Relaxed surfaces of Al3Ru2Ge2Re (P4mm)

Miller indices refer to the conventional cell with roughly a = 3.2 Å, c = 11.1 Å. A slab's termination, or an adsorbate's site, needn't be the most stable one. Unless it was free, the lattice is the bulk crystal's, which may come from another functional.

A (001) slab (3 Al, 2 Ge, 1 Re and 2 Ru atoms), relaxed in r2SCAN with the first 4 atoms held:
8
Lattice="3.1636 0 0 0 3.1636 0 0 0 24.1532" pbc="T T F"
Ge 1.582 1.582 9.936
Al 0 0 11.406
Ru 1.582 1.582 12.635
Al 0 0 14.077
Al 1.582 1.582 7.285
Re 0 0 8.637
Ru 1.582 1.582 15.56
Ge 0 0 16.834

A (001) slab (3 Al, 2 Ge, 1 Re and 2 Ru atoms), relaxed in r2SCAN with the first 4 atoms held:
8
Lattice="3.1636 0 0 0 3.1636 0 0 0 24.1481" pbc="T T F"
Al 0 0 9.931
Ru 1.582 1.582 11.535
Ge 0 0 12.747
Al 1.582 1.582 14.213
Al 0 0 7.289
Ru 1.582 1.582 8.456
Re 0 0 15.472
Ge 1.582 1.582 16.878

A (110) slab (15 Al, 10 Ge, 5 Re and 10 Ru atoms), relaxed in r2SCAN:
40
Lattice="4.4741 0 0 0 11.0988 0 0 0 23.4681" pbc="T T F"
Ge 0 2.801 7.135
Ge 2.237 6.963 7.081
Al 2.237 4.26 7.161
Re 0 5.639 7.301
Al 0 8.431 7.254
Al 0 0.069 7.439
Ru 2.237 9.72 7.424
Ru 2.237 1.548 7.485
Al 0 4.27 9.436
Ge 2.237 2.846 9.504
Re 2.237 5.648 9.476
Ge 0 6.949 9.463
Al 2.237 8.392 9.472
Al 2.237 0.015 9.573
Ru 0 1.619 9.569
Ru 0 9.626 9.554
Al 0 0.016 11.734
Ru 2.237 1.619 11.734
Ge 0 2.863 11.734
Al 2.237 4.287 11.734
Re 0 5.62 11.734
Ge 2.237 6.953 11.734
Al 0 8.388 11.734
Ru 2.237 9.632 11.734
Al 2.237 0.015 13.895
Ru 0 1.619 13.9
Ru 0 9.626 13.914
Ge 2.237 2.846 13.964
Al 0 4.27 14.032
Re 2.237 5.648 13.992
Ge 0 6.949 14.005
Al 2.237 8.392 13.996
Al 0 0.069 16.03
Ru 2.237 1.548 15.983
Ru 2.237 9.72 16.044
Re 0 5.639 16.167
Al 0 8.431 16.214
Ge 0 2.801 16.333
Al 2.237 4.26 16.307
Ge 2.237 6.963 16.387

A (104) slab (15 Al, 10 Ge, 5 Re and 10 Ru atoms), relaxed in r2SCAN with the first 8 atoms held:
40
Lattice="3.1636 0 0 0 16.8322 0 0 0 23.0683" pbc="T T F"
Ru 1.582 0.422 11.432
Al 0 2.563 11.474
Ge 0 6.798 11.505
Re 0 11.037 11.54
Ge 1.582 13.096 11.489
Ru 1.582 4.809 11.636
Al 1.582 8.953 11.563
Al 0 15.255 11.552
Ge 0 11.37 7.084
Ge 1.582 1.003 7.185
Al 0 3.297 7.317
Al 1.582 13.787 7.303
Al 0 7.214 7.447
Ru 1.582 5.214 7.453
Re 0 15.893 7.464
Ru 1.582 9.423 7.602
Ru 1.582 2.796 9.311
Al 0 0.826 9.424
Al 0 4.924 9.449
Al 1.582 11.364 9.375
Re 0 13.446 9.429
Ge 1.582 15.5 9.421
Ge 0 9.179 9.478
Ru 1.582 7.17 9.638
Ru 1.582 14.891 13.416
Al 0 0.246 13.538
Al 1.582 6.575 13.637
Ge 1.582 10.716 13.618
Al 0 12.891 13.598
Ru 1.582 2.437 13.719
Ge 0 4.393 13.68
Re 0 8.681 13.678
Ru 1.582 12.552 15.473
Ru 1.582 16.782 15.529
Re 0 6.165 15.571
Al 0 14.718 15.566
Ge 0 1.871 15.766
Ge 1.582 8.209 15.817
Al 0 10.548 15.797
Al 1.582 4.131 15.876

A (103) slab (15 Al, 10 Ge, 5 Re and 10 Ru atoms), relaxed in r2SCAN with the first 16 atoms held:
40
Lattice="3.1636 0 0 0 14.6035 0 0 0 26.2957" pbc="T T F"
Ru 1.582 8.627 10.994
Al 0 6.381 11.154
Ru 1.582 4.256 11.419
Al 0 2.294 11.822
Ge 1.582 0.149 12.069
Re 0 12.722 12.414
Al 1.582 10.663 12.734
Ge 0 8.521 12.984
Ru 1.582 6.571 13.398
Al 0 4.325 13.558
Ru 1.582 2.2 13.823
Al 0 0.238 14.227
Ge 1.582 12.696 14.473
Re 0 10.666 14.818
Al 1.582 8.606 15.139
Ge 0 6.465 15.388
Ge 1.582 4.428 7.272
Re 0 2.438 7.678
Al 1.582 0.36 7.795
Ge 0 12.47 8.007
Ru 1.582 10.616 8.724
Al 0 8.32 8.877
Ru 1.582 6.323 9.067
Al 0 4.415 9.385
Ge 1.582 2.266 9.674
Re 0 0.209 9.963
Al 1.582 12.742 10.239
Ge 0 10.584 10.624
Ru 1.582 4.535 15.785
Al 0 2.327 15.936
Ru 1.582 0.145 16.126
Al 0 12.78 16.596
Ge 1.582 10.595 16.954
Re 0 8.618 17.189
Al 1.582 6.581 17.596
Ru 1.582 2.356 17.945
Ge 0 4.296 17.88
Al 0 0.31 18.246
Ru 1.582 12.759 18.505
Al 0 10.855 19.025
